Relaxed point defects in CuGeAsTe (R3m)

Each is one defect in a periodic cell, named by the atoms that it adds and removes. Nearby atoms may have rearranged, and its site needn't be the most stable one. Unless it was free, the lattice is the bulk crystal's, which may come from another functional.

One Te vacancy (As12Cu12Ge12Te11), relaxed in r2SCAN+rVV10:
47
Lattice="-8.1853 2.3629 -6.6756 -2.0463 -8.2701 -6.6756 10.2316 -22.4475 13.3513" pbc="T T T"
Ge -8.182 -7.056 -10.085
Te -3.841 -7.122 -7.502
Te -8.088 0.234 -7.502
Te -6.127 -10.626 -7.441
Te -6.193 -3.576 -7.432
Cu -3.964 -11.716 -6.71
Cu -5.989 -8.208 -6.71
As -1.951 -8.215 -4.525
As -4.079 -11.831 -4.349
As -4.087 -4.727 -4.35
As -6.137 -1.176 -4.35
As -2.149 -15.418 -4.191
Ge -2.091 -20.069 -3.385
Ge -4.056 -9.43 -3.447
Ge -2.016 -5.92 -3.409
Ge -4.056 -2.342 -3.391
Ge -2.03 -13.029 -3.343
Te 0.131 -23.759 -0.771
Te 0.014 -9.514 -0.779
Te -2.093 -5.864 -0.779
Te -0.226 -16.593 -0.719
Te -2.205 -13.165 -0.719
Cu -0.049 -21.294 -0.08
Cu 1.962 -17.7 0.03
Cu -0.001 -14.178 -0.02
Cu -2.069 -10.717 0.03
Cu -0.087 -7.139 0.1
As 2.051 -24.911 2.183
As 0.034 -21.246 2.289
As -0.012 -14.184 2.346
As 2.039 -10.613 2.327
As 4.103 -21.135 2.425
As 2.165 -17.779 2.425
Ge 2.105 -22.467 3.217
Ge 4.051 -26.016 3.288
Ge 2.037 -15.405 3.291
Ge 2.026 -8.239 3.333
Ge 4.091 -18.904 4.059
Te 6.091 -22.269 5.904
Te 4.103 -11.809 5.866
Cu 5.386 -19.652 6.391
Cu 2.823 -19.636 6.359
Cu 4.091 -17.408 6.391
Cu 6.137 -27.184 6.643
Cu 4.082 -23.625 6.643
As 6.054 -20.03 8.859
Ge 8.198 -21.206 9.893
